Relaxed point defects in Ba2CdAs2 (Cmc21)

Each is one defect in a periodic cell, named by the atoms that it adds and removes. Nearby atoms may have rearranged, and its site needn't be the most stable one. Unless it was free, the lattice is the bulk crystal's, which may come from another functional.

One Cd vacancy (As24Ba24Cd11), relaxed in r2SCAN:
59
Lattice="-6.9222 -8.7476 8.1447 0 17.4953 0 -13.8444 0 0" pbc="T T T"
As -13.844 1.126 0.015
As -9.229 1.071 0.305
As -4.615 1.071 0.305
As -11.53 9.804 0.254
As -6.922 9.793 0.26
As -2.315 9.804 0.254
Ba -9.244 12.352 0.5
Ba -4.6 12.352 0.5
Ba -11.572 3.592 0.645
Ba -6.922 3.577 0.61
Ba -2.273 3.592 0.645
Ba -13.844 12.385 0.567
Ba -6.922 -0.661 1.925
Ba -13.844 8.092 1.9
Ba -9.229 8.063 1.874
Ba -4.615 8.063 1.874
Ba -11.72 -0.404 1.995
Ba -2.124 -0.404 1.995
Cd -6.922 10.39 3.047
Cd -16.158 10.386 3.066
Cd -11.531 10.386 3.066
Cd -9.209 1.71 3.159
Cd -4.635 1.71 3.159
As -13.844 11.686 3.724
As -9.223 11.729 3.668
As -4.622 11.729 3.668
As -16.252 3.014 3.798
As -11.437 3.014 3.798
As -6.922 3.004 3.795
As -9.24 -1.047 4.343
As -4.604 -1.047 4.343
As -16.15 7.696 4.347
As -11.539 7.696 4.347
As -6.922 7.714 4.311
As -13.844 -1.276 4.446
Ba -16.165 -3.606 4.606
Ba -11.523 -3.606 4.606
Ba -6.922 -3.606 4.647
Ba -13.844 5.062 4.609
Ba -9.209 5.206 4.713
Ba -4.635 5.206 4.713
Ba -16.089 0.657 5.932
Ba -11.6 0.657 5.932
Ba -18.43 9.463 5.933
Ba -9.259 9.463 5.933
Ba -6.922 0.659 5.988
Ba -13.844 9.396 5.982
Cd -13.844 -1.775 7.134
Cd -18.441 -1.651 7.146
Cd -9.248 -1.651 7.146
Cd -6.922 7.225 7.183
Cd -16.179 7.15 7.251
Cd -11.51 7.15 7.251
As -16.177 -3.025 7.829
As -11.512 -3.025 7.829
As -6.922 -2.95 7.813
As -13.844 5.803 7.796
As -18.485 5.881 7.929
As -9.204 5.881 7.929
